Relaxed structures from a DFT study of a free-standing 0.59 nm diameter [100] nanowire of TiSi (Pnma); 12 atoms per repeat

They can include metastable forms, forms that only their symmetry keeps from distorting, and reference structures, such as a clean host or a free molecule. Many lattices were held, and may come from another functional.

A wire (6 Si and 6 Ti atoms), relaxed in PBEsol:
12
Lattice="6.5106 0 0 0 16.2 0 0 -8.1 14.0296" pbc="T F F"
Si 6.33 4.05 5.219
Ti 1.59 2.398 5.703
Ti 1.59 5.702 5.703
Si 3.394 4.05 6.167
Ti 5.234 2.365 6.708
Ti 5.234 5.735 6.708
Ti 1.049 4.05 7.723
Si 2.936 2.242 7.867
Si 2.936 5.858 7.867
Si 0.666 1.57 7.963
Si 0.666 6.53 7.963
Ti 4.574 4.05 8.588

A wire (6 Si and 6 Ti atoms), relaxed in r2SCAN:
12
Lattice="6.5106 0 0 0 16.2 0 0 -8.1 14.0296" pbc="T F F"
Si 6.349 4.05 5.206
Ti 1.611 2.385 5.69
Ti 1.611 5.716 5.69
Si 3.386 4.05 6.176
Ti 5.227 2.364 6.715
Ti 5.227 5.736 6.715
Ti 1.063 4.05 7.746
Si 0.67 1.545 7.946
Si 2.925 2.216 7.87
Si 2.925 5.884 7.87
Si 0.67 6.555 7.946
Ti 4.536 4.05 8.609

A wire (6 Si and 6 Ti atoms, net moment 2 μB), relaxed in r2SCAN:
12
Lattice="6.5106 0 0 0 16.2 0 0 -8.1 14.0296" pbc="T F F"
Si 6.348 4.05 5.092
Ti 1.571 2.361 5.652
Ti 1.571 5.739 5.652
Si 3.305 4.05 6.284
Ti 5.3 2.491 6.745
Ti 5.3 5.609 6.745
Ti 1.013 4.05 7.65
Si 0.723 1.475 7.936
Si 2.933 2.175 7.881
Si 2.933 5.925 7.881
Si 0.723 6.625 7.937
Ti 4.482 4.05 8.723
